Relaxed structures from a DFT study of these cases:
- dimethylbis(methylcyclopentadienyl)hafnium adsorbed on a full inhibitor layer of aniline (bound by aniline + OH* → C6H6N* + H2O; 4.2 per nm²) on amorphous HfO2 with 6.7 OH per nm²
- the reaction [C6H6N]* + Hf(MeCp)2Me2 → Me* + [C6H6N]Hf(MeCp)2Me (Hf(MeCp)2Me2 = dimethylbis(methylcyclopentadienyl)hafnium) at a full inhibitor layer of aniline (bound by aniline + OH* → C6H6N* + H2O; 4.2 per nm²) on amorphous HfO2 with 6.7 OH per nm²
- the reaction O-H* + Hf(MeCp)2Me2 → O-Hf(MeCp)2Me* + CH4 (Hf(MeCp)2Me2 = dimethylbis(methylcyclopentadienyl)hafnium) at a full inhibitor layer of aniline (bound by aniline + OH* → C6H6N* + H2O; 4.2 per nm²) on amorphous HfO2 with 6.7 OH per nm²
- the reaction O-H* + Hf(MeCp)2Me2 → O-Hf(MeCp)Me2* + MeCpH (Hf(MeCp)2Me2 = dimethylbis(methylcyclopentadienyl)hafnium) at a full inhibitor layer of aniline (bound by aniline + OH* → C6H6N* + H2O; 4.2 per nm²) on amorphous HfO2 with 6.7 OH per nm²
- dimethylbis(methylcyclopentadienyl)hafnium adsorbed on a full inhibitor layer of aniline (bound by aniline + OH* → C6H6N* + H2O; 4.2 per nm²), less one molecule per cell, on amorphous HfO2 with 6.7 OH per nm²
- the reaction [C6H6N]* + Hf(MeCp)2Me2 → Me* + [C6H6N]Hf(MeCp)2Me (Hf(MeCp)2Me2 = dimethylbis(methylcyclopentadienyl)hafnium) at a full inhibitor layer of aniline (bound by aniline + OH* → C6H6N* + H2O; 4.2 per nm²), less one molecule per cell, on amorphous HfO2 with 6.7 OH per nm²
- the reaction O-H* + Hf(MeCp)2Me2 → O-Hf(MeCp)2Me* + CH4 (Hf(MeCp)2Me2 = dimethylbis(methylcyclopentadienyl)hafnium) at a full inhibitor layer of aniline (bound by aniline + OH* → C6H6N* + H2O; 4.2 per nm²), less one molecule per cell, on amorphous HfO2 with 6.7 OH per nm²
- the reaction O-H* + Hf(MeCp)2Me2 → O-Hf(MeCp)Me2* + MeCpH (Hf(MeCp)2Me2 = dimethylbis(methylcyclopentadienyl)hafnium) at a full inhibitor layer of aniline (bound by aniline + OH* → C6H6N* + H2O; 4.2 per nm²), less one molecule per cell, on amorphous HfO2 with 6.7 OH per nm²

They can include metastable forms and reference structures, such as a clean host or a free molecule. Learned potentials proposed many of the starting structures, and made any amorphous part.

A slab (C44H59Hf29N5O58), relaxed in r2SCAN+rVV10 with the first 49 atoms held:
195
Lattice="11.0452 0 0 -0.3012 10.8186 0 0 0 35" pbc="T T F"
H 3.936 6.808 6
O 4.147 7.473 6.655
H 0.503 1.544 7.021
H 2.618 3.776 7.005
O 1.034 0.885 7.479
O 1.971 3.436 7.627
H 6.892 8.544 7.691
O 1.544 9.102 7.87
O 9.528 8.735 8.066
Hf 3.057 7.979 8.209
H 4.377 10.627 8.22
O 2.018 6.307 8.3
O 4.565 9.685 8.311
O 6.901 8.257 8.61
Hf -0.088 9.996 8.559
O 10.165 4.413 8.75
Hf 2.333 1.742 8.914
O 4.261 1.958 8.916
Hf 1.026 4.792 8.981
H 6.879 6.044 8.958
O 9.872 0.572 9.287
O 6.962 5.309 9.578
O 7.571 2.533 9.751
Hf 8.725 8.243 9.782
O 1.72 0.124 9.932
Hf 5.617 9.168 10.042
O 1.548 3.061 10.13
Hf 8.717 4.309 10.109
O 3.958 7.954 10.117
Hf 5.618 2.347 10.356
O 9.403 6.454 10.389
O 10.53 9.066 10.431
O 5.564 0.263 10.567
Hf 8.797 1.012 10.78
O 7.66 9.826 10.836
O 0.983 5.385 10.872
O 5.046 4.194 10.951
O 6.887 7.56 10.973
O 9.74 2.813 11.216
Hf 6.206 5.764 11.69
O 1.466 8.172 11.661
Hf 0.733 10.249 11.7
Hf -0.152 6.857 11.828
Hf 0.517 3.438 11.92
O 7.726 4.499 11.956
O 4.279 2.079 12.061
O 6.846 1.814 12.203
Hf 3.387 7.977 12.179
O 5.192 9.052 12.168
O 9.959 0.187 12.265
O 0.998 1.493 12.345
O 4.177 6.126 12.351
Hf 5.156 0.295 12.646
O 10.275 5.034 12.58
O 2.791 10.182 12.553
Hf 4.043 3.955 12.815
O 9.399 8.107 12.788
Hf 7.38 8.699 12.753
O 2.073 4.034 13.162
O 6.747 6.894 13.473
O 6.697 10.463 13.509
Hf 7.47 3.155 13.573
O 5.802 4.343 13.613
O 0.432 9.918 13.722
O 0.372 6.865 13.905
Hf 10.776 1.073 13.985
O -0.053 3.152 14.194
O 8.847 1.757 14.299
O 2.998 8.098 14.264
O 4.458 0.032 14.564
Hf 10.23 5.141 14.559
Hf 10.145 8.617 14.749
O 3.87 2.823 14.82
O 8.282 4.702 14.824
Hf 2.227 10.068 14.768
O 7.937 8.759 14.865
O 6.487 1.907 14.957
H 5.668 5.01 14.993
O 1.584 1.234 15.063
Hf 1.875 3.342 15.11
Hf 7.898 0.159 15.171
O 3.228 5.257 15.217
Hf 7.478 6.673 15.369
Hf 1.884 6.799 15.376
O 9.616 10.545 15.384
O 9.486 6.824 15.592
O 0.749 5.02 15.793
O 0.935 8.629 15.837
Hf 4.847 1.483 15.918
O 5.797 5.435 15.912
O 6.526 0.144 16.724
H 7.509 3.597 16.685
N 3.064 10.661 16.845
Hf 4.165 4.868 17.024
H 0.706 0.21 17.09
H 3.819 10.041 17.147
O 2.558 3.472 17.159
N 6.912 7.492 17.231
N 2.752 6.704 17.425
H 5.924 7.39 17.435
H 3.49 7.409 17.496
H 6.339 10.441 17.54
H 9.52 7.94 17.623
N 5.126 2.884 17.685
C 7.54 3.33 17.731
C 1.287 0.562 17.93
H 2.128 3.037 17.908
H 9.63 3.757 17.916
C 2.665 0.318 17.976
H 0.475 5.448 17.986
C 7.471 8.351 18.154
C 8.862 8.536 18.244
H 4.425 2.584 18.366
C 6.369 2.929 18.38
C 8.734 3.425 18.434
H 6.084 5.928 18.622
C 1.966 6.865 18.598
N 5.114 5.648 18.744
C 0.795 6.12 18.773
H 10.633 1.429 18.891
C 0.655 1.254 18.956
C 3.355 0.675 19.145
H 5.59 8.865 19.084
C 6.662 9.057 19.072
H 4.412 0.432 19.235
C 9.406 9.395 19.186
H 10.485 9.484 19.244
H 3.276 8.32 19.492
C 2.362 7.743 19.61
C 6.434 2.599 19.735
H 2.868 4.585 19.728
C 8.789 3.111 19.79
C 0.055 6.242 19.942
C 7.218 9.926 20.005
C 1.371 1.7 20.064
C 4.858 5.366 20.07
H 10.184 5.672 20.05
C 8.594 10.112 20.06
C 2.721 1.376 20.163
H 5.53 2.312 20.262
H 9.719 3.2 20.338
C 7.632 2.688 20.43
C 3.648 4.766 20.464
H 6.566 10.447 20.695
H 6.749 6.092 20.796
C 1.626 7.846 20.781
H 9.029 10.793 20.783
H 0.883 2.259 20.854
H 3.293 1.693 21.026
C 0.47 7.096 20.958
C 5.808 5.626 21.076
H 7.649 2.442 21.487
H 1.966 8.507 21.569
H 3.317 10.304 21.558
C 3.404 4.444 21.791
H -0.108 7.186 21.87
H 2.445 4.014 22.062
C 4.225 10.148 22.119
H 4.409 7.927 22.165
C 5.564 5.284 22.395
C 4.801 8.897 22.432
H 0.817 10.461 22.378
H 5.201 1.414 22.614
C 5.357 0.345 22.674
C 4.361 4.687 22.771
H 6.32 5.492 23.145
H 8.401 0.549 23.246
H 2.768 1.651 23.218
C 5.963 9.138 23.193
C 6.139 10.537 23.334
C 0.551 10.24 23.414
H 0.466 9.157 23.523
H 6.61 8.383 23.615
H 10.603 10.662 23.593
H 4.159 4.451 23.808
C 7.597 0.409 23.975
H 2.374 7.613 23.987
C 2.687 1.106 24.148
H 7.318 1.395 24.351
C 1.541 10.814 24.375
Hf 3.943 9.973 24.548
H 3.965 7.164 24.566
C 3.151 7.882 24.713
H 7.7 10.649 24.806
C 3.419 1.371 25.329
H 4.16 2.146 25.459
H 2.731 7.708 25.709
C 1.747 10.405 25.719
H 6.2 9.166 26.083
H 1.249 9.576 26.199
C 3.007 0.436 26.309
C 5.364 9.845 26.277
H 5.792 10.808 26.578
H 4.824 9.458 27.149
H 3.382 0.372 27.317

A slab (C44H59Hf29N5O58), relaxed in r2SCAN+rVV10 with the first 49 atoms held:
195
Lattice="11.0452 0 0 -0.3012 10.8186 0 0 0 35" pbc="T T F"
H 3.936 6.808 6
O 4.147 7.473 6.655
H 0.503 1.544 7.021
H 2.618 3.776 7.005
O 1.034 0.885 7.479
O 1.971 3.436 7.627
H 6.892 8.544 7.691
O 1.544 9.102 7.87
O 9.528 8.735 8.066
Hf 3.057 7.979 8.209
H 4.377 10.627 8.22
O 2.018 6.307 8.3
O 4.565 9.685 8.311
O 6.901 8.257 8.61
Hf -0.088 9.996 8.559
O 10.165 4.413 8.75
Hf 2.333 1.742 8.914
O 4.261 1.958 8.916
Hf 1.026 4.792 8.981
H 6.879 6.044 8.958
O 9.872 0.572 9.287
O 6.962 5.309 9.578
O 7.571 2.533 9.751
Hf 8.725 8.243 9.782
O 1.72 0.124 9.932
Hf 5.617 9.168 10.042
O 1.548 3.061 10.13
Hf 8.717 4.309 10.109
O 3.958 7.954 10.117
Hf 5.618 2.347 10.356
O 9.403 6.454 10.389
O 10.53 9.066 10.431
O 5.564 0.263 10.567
Hf 8.797 1.012 10.78
O 7.66 9.826 10.836
O 0.983 5.385 10.872
O 5.046 4.194 10.951
O 6.887 7.56 10.973
O 9.74 2.813 11.216
Hf 6.206 5.764 11.69
O 1.466 8.172 11.661
Hf 0.733 10.249 11.7
Hf -0.152 6.857 11.828
Hf 0.517 3.438 11.92
O 7.726 4.499 11.956
O 4.279 2.079 12.061
O 6.846 1.814 12.203
Hf 3.387 7.977 12.179
O 5.192 9.052 12.168
O 9.961 0.188 12.264
O 1.003 1.493 12.351
O 4.178 6.127 12.351
Hf 5.154 0.295 12.647
O 10.276 5.037 12.58
O 2.789 10.181 12.556
Hf 4.045 3.955 12.814
O 9.399 8.109 12.791
Hf 7.378 8.697 12.754
O 2.073 4.041 13.157
O 6.745 6.893 13.474
O 6.697 10.462 13.51
Hf 7.471 3.155 13.568
O 5.804 4.342 13.612
O 0.434 9.918 13.725
O 0.369 6.869 13.911
Hf 10.772 1.072 13.987
O -0.056 3.152 14.185
O 8.846 1.756 14.303
O 2.994 8.098 14.267
O 4.451 0.032 14.564
Hf 10.228 5.146 14.559
Hf 10.145 8.616 14.749
O 3.867 2.821 14.799
O 8.28 4.706 14.818
Hf 2.221 10.069 14.78
O 6.484 1.904 14.946
O 7.932 8.754 14.871
H 5.675 4.987 15.008
O 1.572 1.232 15.088
Hf 1.872 3.339 15.097
Hf 7.899 0.156 15.174
O 3.226 5.258 15.222
Hf 7.471 6.67 15.372
Hf 1.884 6.799 15.382
O 9.615 10.541 15.377
O 9.482 6.825 15.599
O 0.752 5.013 15.784
O 0.941 8.635 15.843
Hf 4.846 1.489 15.909
O 5.8 5.411 15.927
H 7.479 3.54 16.587
O 6.521 0.157 16.72
N 3.116 10.671 16.863
Hf 4.15 4.852 17.025
O 2.551 3.443 17.146
H 3.884 10.029 17.077
N 6.871 7.488 17.224
H 0.863 0.553 17.272
N 2.725 6.669 17.446
H 5.924 7.242 17.493
H 3.48 7.353 17.544
H 9.417 8.258 17.483
H 6.299 10.428 17.521
C 7.544 3.33 17.643
N 5.136 2.871 17.69
H 9.635 3.782 17.728
H 2.217 2.843 17.829
H 0.401 5.457 17.952
C 2.836 0.274 18.077
C 1.497 0.681 18.141
C 7.364 8.406 18.118
C 8.72 8.779 18.129
C 6.394 2.962 18.348
C 8.76 3.472 18.296
H 4.465 2.562 18.397
C 1.854 6.923 18.541
H 6.064 5.833 18.725
C 0.655 6.217 18.68
N 5.07 5.629 18.751
C 9.2 9.707 19.037
H 10.258 9.933 19.031
H 5.486 8.685 19.144
C 6.523 9.007 19.084
H 4.653 0.077 19.219
C 3.613 0.393 19.244
C 0.981 1.238 19.309
H 10.986 1.546 19.324
H 3.107 8.444 19.397
C 2.171 7.9 19.486
H 2.897 4.337 19.59
C 6.505 2.712 19.719
C 8.865 3.234 19.662
C 10.841 6.505 19.732
H 9.899 5.971 19.8
C 7.018 9.934 19.995
C 8.358 10.305 19.97
C 4.608 5.58 20.057
H 9.813 3.363 20.172
H 5.62 2.449 20.289
C 3.086 0.931 20.41
C 1.767 1.378 20.448
C 7.73 2.838 20.36
C 3.445 4.854 20.375
C 1.317 8.172 20.542
H 9.045 0.212 20.675
C 0.119 7.479 20.67
H 6.348 10.364 20.733
H 6.183 6.787 20.889
C 5.276 6.229 21.108
H 3.712 1.018 21.291
H 1.588 8.938 21.261
H 1.362 1.817 21.351
H 7.792 2.632 21.422
H 10.48 7.712 21.477
C 2.965 4.795 21.673
H 2.063 4.234 21.886
H 10.165 5.151 22.085
H 10.02 2.475 22.331
H 7.651 4.673 22.275
C 4.793 6.166 22.406
C 3.637 5.45 22.701
C 10.616 4.56 22.866
C 10.549 3.151 22.989
H 5.336 6.666 23.2
H 6.536 2.18 23.254
C 7.536 4.869 23.33
H 5.071 3.155 23.403
H 1.325 6.882 23.42
H 8.619 6.803 23.584
H 3.274 5.388 23.719
C 5.995 2.863 23.911
C 0.324 5.072 23.95
C 8.035 6.005 24.019
C 0.24 2.778 24.139
C 6.791 4.082 24.238
C 0.667 6.504 24.206
H 10.828 7.145 24.229
H 0.368 1.774 24.51
H 8.504 1.301 24.672
C 0.738 3.959 24.729
H 5.729 2.311 24.813
Hf 9.262 4.066 24.92
H 1.179 6.613 25.162
C 7.611 5.917 25.363
C 8.686 1.981 25.512
C 6.863 4.725 25.498
H 1.324 4.021 25.633
H 9.509 1.546 26.091
H 7.794 1.958 26.145
H 7.846 6.612 26.153
H 6.434 4.348 26.415
C 9.89 4.764 26.956
H 10.338 5.764 26.972
H 10.633 4.079 27.378
H 9.038 4.788 27.643

A slab (C44H59Hf29N5O58), relaxed in r2SCAN+rVV10 with the first 49 atoms held:
195
Lattice="11.0452 0 0 -0.3012 10.8186 0 0 0 35" pbc="T T F"
H 3.936 6.808 6
O 4.147 7.473 6.655
H 0.503 1.544 7.021
H 2.618 3.776 7.005
O 1.034 0.885 7.479
O 1.971 3.436 7.627
H 6.892 8.544 7.691
O 1.544 9.102 7.869
O 9.528 8.735 8.066
Hf 3.057 7.979 8.209
H 4.377 10.627 8.22
O 2.018 6.307 8.3
O 4.565 9.685 8.311
O 6.901 8.257 8.61
Hf -0.088 9.996 8.559
O 10.165 4.413 8.75
Hf 2.333 1.742 8.914
O 4.261 1.958 8.916
Hf 1.026 4.792 8.981
H 6.879 6.044 8.958
O 9.872 0.572 9.287
O 6.962 5.309 9.578
O 7.571 2.533 9.751
Hf 8.725 8.243 9.782
O 1.72 0.124 9.932
Hf 5.617 9.168 10.042
O 1.548 3.061 10.13
Hf 8.717 4.309 10.109
O 3.958 7.954 10.117
Hf 5.618 2.347 10.356
O 9.403 6.454 10.389
O 10.53 9.066 10.431
O 5.564 0.263 10.567
Hf 8.797 1.012 10.78
O 7.66 9.826 10.836
O 0.983 5.385 10.872
O 5.046 4.194 10.951
O 6.887 7.56 10.973
O 9.74 2.813 11.216
Hf 6.206 5.764 11.69
O 1.466 8.172 11.661
Hf 0.733 10.249 11.7
Hf -0.152 6.857 11.828
Hf 0.517 3.438 11.92
O 7.726 4.499 11.956
O 4.279 2.079 12.061
O 6.846 1.814 12.203
Hf 3.387 7.977 12.179
O 5.192 9.052 12.168
O 9.96 0.186 12.265
O 0.999 1.493 12.345
O 4.177 6.125 12.349
Hf 5.156 0.294 12.646
O 10.275 5.034 12.579
O 2.791 10.182 12.554
Hf 4.043 3.955 12.814
O 9.4 8.107 12.786
Hf 7.381 8.7 12.751
O 2.073 4.035 13.163
O 6.747 6.894 13.472
O 6.697 10.464 13.508
Hf 7.469 3.156 13.575
O 5.8 4.341 13.615
O 0.432 9.918 13.722
O 0.372 6.865 13.905
Hf 10.776 1.073 13.985
O -0.054 3.152 14.193
O 8.847 1.756 14.297
O 2.997 8.097 14.266
O 4.459 0.033 14.563
Hf 10.229 5.141 14.558
Hf 10.144 8.618 14.746
O 3.869 2.823 14.82
O 8.28 4.702 14.826
Hf 2.228 10.067 14.765
O 7.939 8.76 14.86
O 6.489 1.905 14.962
H 5.665 5.013 14.994
O 1.584 1.235 15.063
Hf 1.875 3.342 15.11
Hf 7.898 0.158 15.172
O 3.227 5.259 15.221
Hf 7.476 6.672 15.368
Hf 1.88 6.801 15.38
O 9.616 10.545 15.385
O 9.485 6.824 15.59
O 0.748 5.02 15.789
O 0.934 8.63 15.837
Hf 4.846 1.485 15.917
O 5.795 5.439 15.913
O 6.527 0.136 16.728
H 7.497 3.623 16.716
N 3.064 10.661 16.842
Hf 4.161 4.871 17.028
H 0.703 0.202 17.083
H 3.819 10.041 17.143
O 2.55 3.474 17.161
N 6.919 7.505 17.226
N 2.728 6.69 17.441
H 5.924 7.437 17.41
H 3.449 7.409 17.536
H 6.349 10.446 17.549
H 9.534 7.916 17.617
N 5.111 2.882 17.689
C 7.526 3.32 17.753
C 1.282 0.55 17.926
H 2.13 3.024 17.906
C 2.66 0.312 17.973
H 9.619 3.724 17.954
H 0.511 5.325 17.977
C 7.491 8.335 18.167
C 8.885 8.498 18.26
H 4.406 2.577 18.364
C 6.353 2.903 18.387
C 8.72 3.379 18.459
H 6.083 5.958 18.571
C 1.93 6.803 18.611
N 5.125 5.657 18.732
C 0.795 6 18.773
H 10.622 1.4 18.89
C 0.645 1.231 18.956
C 3.347 0.666 19.145
H 5.619 8.848 19.117
C 6.694 9.024 19.108
H 4.405 0.427 19.231
C 9.444 9.32 19.227
H 10.523 9.397 19.28
H 3.16 8.315 19.521
C 2.277 7.691 19.634
C 6.415 2.525 19.731
C 8.772 3.012 19.801
H 2.918 4.61 19.826
C 0.047 6.073 19.941
H 10.205 5.459 20.04
C 1.356 1.668 20.071
C 4.935 5.359 20.065
C 7.265 9.849 20.071
C 8.644 10.014 20.13
C 2.707 1.349 20.172
H 5.507 2.231 20.246
C 7.613 2.576 20.427
H 9.703 3.071 20.353
C 3.742 4.769 20.519
H 6.875 6.052 20.691
C 1.531 7.746 20.803
H 6.622 10.351 20.783
H 0.864 2.215 20.867
H 9.089 10.66 20.877
H 3.269 1.649 21.049
C 5.946 5.592 21.018
C 0.415 6.934 20.967
H 3.364 10.06 21.307
H 7.63 2.29 21.474
H 1.831 8.421 21.597
C 3.573 4.424 21.853
H -0.168 6.979 21.878
C 4.194 9.93 21.982
H 4.37 7.715 22.144
H 2.627 3.998 22.172
C 5.777 5.227 22.342
C 4.728 8.697 22.414
H 1.697 0.286 22.515
H 5.115 1.217 22.458
C 5.252 0.153 22.591
C 4.591 4.638 22.778
H 6.58 5.411 23.048
H 0.021 8.899 23.143
C 5.795 8.976 23.294
C 5.955 10.379 23.394
H 8.234 0.353 23.486
C 1.915 0.275 23.574
H 3.277 2.029 23.844
H 4.451 4.385 23.821
H 2.369 7.301 23.822
H 6.388 8.242 23.82
C 7.343 0.283 24.118
C 0.053 9.128 24.209
C 2.743 1.194 24.274
H 7.044 1.299 24.381
Hf 3.63 9.846 24.373
H 10.104 9.484 24.495
C 1.075 10.174 24.505
C 2.968 7.725 24.636
H 3.856 7.088 24.724
H 0.241 8.203 24.755
H 7.329 10.585 25.034
C 2.727 0.831 25.638
H 2.386 7.617 25.559
C 1.604 10.509 25.774
H 5.645 9.215 26.24
C 4.842 9.961 26.252
H 5.612 0.113 26.444
H 3.271 1.317 26.433
H 1.414 9.972 26.692
H 4.202 9.745 27.114

A slab (C44H59Hf29N5O58), relaxed in r2SCAN+rVV10 with the first 49 atoms held:
195
Lattice="11.0452 0 0 -0.3012 10.8186 0 0 0 35" pbc="T T F"
H 3.936 6.808 6
O 4.147 7.473 6.655
H 0.503 1.544 7.021
H 2.618 3.776 7.005
O 1.034 0.885 7.479
O 1.971 3.436 7.627
H 6.892 8.544 7.691
O 1.544 9.102 7.869
O 9.528 8.735 8.066
Hf 3.057 7.979 8.209
H 4.377 10.627 8.22
O 2.018 6.307 8.3
O 4.565 9.685 8.311
O 6.901 8.257 8.61
Hf -0.088 9.996 8.559
O 10.165 4.413 8.75
Hf 2.333 1.742 8.914
O 4.261 1.958 8.916
Hf 1.026 4.792 8.981
H 6.879 6.044 8.958
O 9.872 0.572 9.287
O 6.962 5.309 9.578
O 7.571 2.533 9.751
Hf 8.725 8.243 9.782
O 1.72 0.124 9.932
Hf 5.617 9.168 10.042
O 1.548 3.061 10.13
Hf 8.717 4.309 10.109
O 3.958 7.954 10.117
Hf 5.618 2.347 10.356
O 9.403 6.454 10.389
O 10.53 9.066 10.431
O 5.564 0.263 10.567
Hf 8.797 1.012 10.78
O 7.66 9.826 10.836
O 0.983 5.385 10.872
O 5.046 4.194 10.951
O 6.887 7.56 10.973
O 9.74 2.813 11.216
Hf 6.206 5.764 11.69
O 1.466 8.172 11.661
Hf 0.733 10.249 11.7
Hf -0.152 6.857 11.828
Hf 0.517 3.438 11.92
O 7.726 4.499 11.956
O 4.279 2.079 12.061
O 6.846 1.814 12.203
Hf 3.387 7.977 12.179
O 5.192 9.052 12.168
O 9.965 0.188 12.261
O 1.002 1.493 12.347
O 4.177 6.126 12.349
Hf 5.157 0.295 12.644
O 10.278 5.034 12.584
O 2.791 10.184 12.554
Hf 4.044 3.958 12.814
O 9.397 8.11 12.797
Hf 7.376 8.688 12.761
O 2.073 4.027 13.155
O 6.748 6.886 13.477
O 6.701 10.459 13.508
Hf 7.48 3.155 13.568
O 5.808 4.338 13.607
O 0.434 9.919 13.723
O 0.373 6.866 13.904
Hf 10.779 1.071 13.984
O -0.049 3.152 14.198
O 8.853 1.755 14.292
O 3.004 8.106 14.261
O 4.46 0.046 14.56
Hf 10.238 5.144 14.566
O 3.878 2.831 14.818
O 8.29 4.699 14.828
Hf 10.146 8.616 14.756
Hf 2.228 10.077 14.769
O 7.921 8.746 14.894
O 6.498 1.914 14.959
H 5.7 4.964 14.976
O 1.587 1.233 15.069
Hf 1.877 3.346 15.104
Hf 7.899 0.161 15.168
O 3.218 5.256 15.182
Hf 7.482 6.654 15.386
Hf 1.892 6.803 15.365
O 9.614 10.542 15.382
O 9.495 6.824 15.597
O 0.756 5.018 15.804
O 0.94 8.638 15.835
Hf 4.853 1.494 15.915
O 5.818 5.387 15.902
O 6.525 0.155 16.713
H 7.571 3.523 16.706
N 3.11 10.674 16.847
Hf 4.174 4.857 16.988
O 2.585 3.441 17.146
H 3.871 10.039 17.098
H 0.806 0.398 17.154
N 6.934 7.348 17.3
N 2.821 6.735 17.37
H 3.542 7.461 17.386
H 6.309 10.411 17.504
H 6.051 6.988 17.647
N 5.159 2.898 17.697
H 9.485 7.991 17.671
C 7.583 3.277 17.759
H 2.154 3.019 17.9
C 2.769 0.298 18.024
C 1.408 0.622 18.023
H 9.682 3.651 17.959
H 0.739 5.265 18.128
C 7.413 8.316 18.15
C 8.788 8.606 18.229
H 4.453 2.59 18.369
C 6.392 2.928 18.4
C 8.771 3.353 18.474
C 2.042 6.922 18.538
C 0.968 6.07 18.817
C 4.887 5.62 18.981
H 5.487 8.825 18.986
C 6.549 9.063 18.985
C 0.828 1.232 19.13
H 10.819 1.481 19.094
C 9.267 9.586 19.08
H 10.336 9.744 19.139
H 4.551 0.245 19.232
C 3.498 0.517 19.206
H 5.916 5.333 19.214
H 3.129 8.652 19.201
H 4.736 6.644 19.336
C 2.309 7.973 19.417
H 4.252 5.007 19.651
C 6.429 2.649 19.771
C 8.804 3.069 19.836
C 7.04 10.067 19.815
C 0.182 6.285 19.941
C 8.401 10.341 19.868
H 10.38 5.636 20.133
C 2.906 1.102 20.319
C 1.569 1.491 20.278
H 5.505 2.412 20.292
H 9.73 3.145 20.395
H 6.347 10.642 20.421
H 9.083 0.299 20.518
C 7.623 2.71 20.474
C 1.526 8.178 20.544
H 7.566 5.362 20.797
C 0.455 7.333 20.814
H 7.718 8.009 21.045
H 1.123 1.973 21.138
H 3.484 1.274 21.22
H 1.751 9.01 21.204
H 7.626 2.482 21.535
C 8 5.89 21.632
H -0.174 7.495 21.68
C 8.052 7.29 21.774
H 4.177 7.894 21.775
H 3.029 5.871 21.865
H 0.829 4.906 22.356
C 2.964 4.944 22.422
H 6.246 9.506 22.357
H 6.088 4.173 22.578
C 1.72 4.388 22.694
N 5.394 4.907 22.693
C 8.552 5.312 22.798
C 4.588 8.072 22.759
C 4.143 4.317 22.859
H 8.643 4.255 23.011
C 8.659 7.573 23.028
C 5.679 8.92 23.064
C 1.611 3.179 23.374
H 8.872 8.556 23.422
C 4.019 3.068 23.495
Hf 6.414 6.555 23.464
H 0.638 2.758 23.598
C 2.774 2.511 23.75
C 8.989 6.353 23.66
H 4.919 2.563 23.834
C 4.157 7.477 23.972
H 3.355 6.765 24.08
H 2.713 1.558 24.264
C 5.934 8.851 24.457
H 7.628 10.166 24.551
H 10.838 6.122 24.688
C 9.771 6.195 24.919
C 4.986 7.956 25.008
C 6.952 9.635 25.221
H 7.275 4.7 25.425
H 9.489 5.293 25.462
C 6.69 5.623 25.499
H 9.633 7.048 25.586
H 5.704 5.348 25.891
H 7.551 9 25.878
H 6.463 10.382 25.853
H 4.919 7.682 26.049
H 7.173 6.248 26.259
